Relaxed crystal structures

AgPS3 (C2/m), relaxed in r2SCAN+D4:
{"group": "C2/m", "cell": {"a": 7.884, "b": 7.008, "c": 8.965, "beta": 108.93}, "sites": [["Ag", "4h", 0, 0.2161, 0.5], ["P", "4i", 0.0725, 0, 0.1681], ["S", "8j", 0.1304, 0.2449, 0.2884], ["S", "4i", 0.1955, 0, 0.9926]]}

Ag3PS4 (P63mc), relaxed in r2SCAN+D4:
{"group": "P6_3mc", "cell": {"a": 7.622, "c": 6.76}, "sites": [["Ag", "6c", 0.1787, 0.8213, 0], ["P", "2b", "1/3", "2/3", 0.4728], ["S", "2b", "1/3", "2/3", 0.7712], ["S", "6c", 0.1859, 0.8141, 0.3675]]}

Ag2PS3 (P-1), relaxed in r2SCAN+D4:
{"group": "P-1", "cell": {"a": 6.623, "b": 6.545, "c": 7.631, "alpha": 92.3, "beta": 68.17, "gamma": 120.55}, "sites": [["Ag", "2i", 0.5505, 0.2986, 0.3263], ["Ag", "2i", 0.4035, 0.6798, 0.0536], ["P", "2i", 0.9548, 1.0042, 0.1623], ["S", "2i", 0.2139, 0.9679, 0.2191], ["S", "2i", 0.9684, 0.3132, 0.2233], ["S", "2i", 0.5909, 0.7163, 0.3056]]}

Ag2PS3 (C2/m), relaxed in r2SCAN+D4:
{"group": "C2/m", "cell": {"a": 7.84, "b": 10.905, "c": 6.389, "beta": 114.6}, "sites": [["Ag", "8j", 0.078, 0.3553, 0.2543], ["P", "4i", 0.1569, 0, 0.0611], ["S", "8j", 0.2599, 0.1544, 0.2536], ["S", "4i", 0.8249, 0, 0.246]]}

Ag2PS3 (P-1), relaxed in r2SCAN+D4:
{"group": "P-1", "cell": {"a": 6.456, "b": 6.811, "c": 6.826, "alpha": 112.59, "beta": 110.47, "gamma": 95.92}, "sites": [["Ag", "2i", 0.1644, 0.3649, 0.2548], ["Ag", "2i", 0.3311, 0.7429, 0.997], ["P", "2i", 0.0544, 0.1577, 0.666], ["S", "2i", 0.2406, 0.0934, 0.9364], ["S", "2i", 0.2441, 0.773, 0.3378], ["S", "2i", 0.2693, 0.387, 0.6516]]}
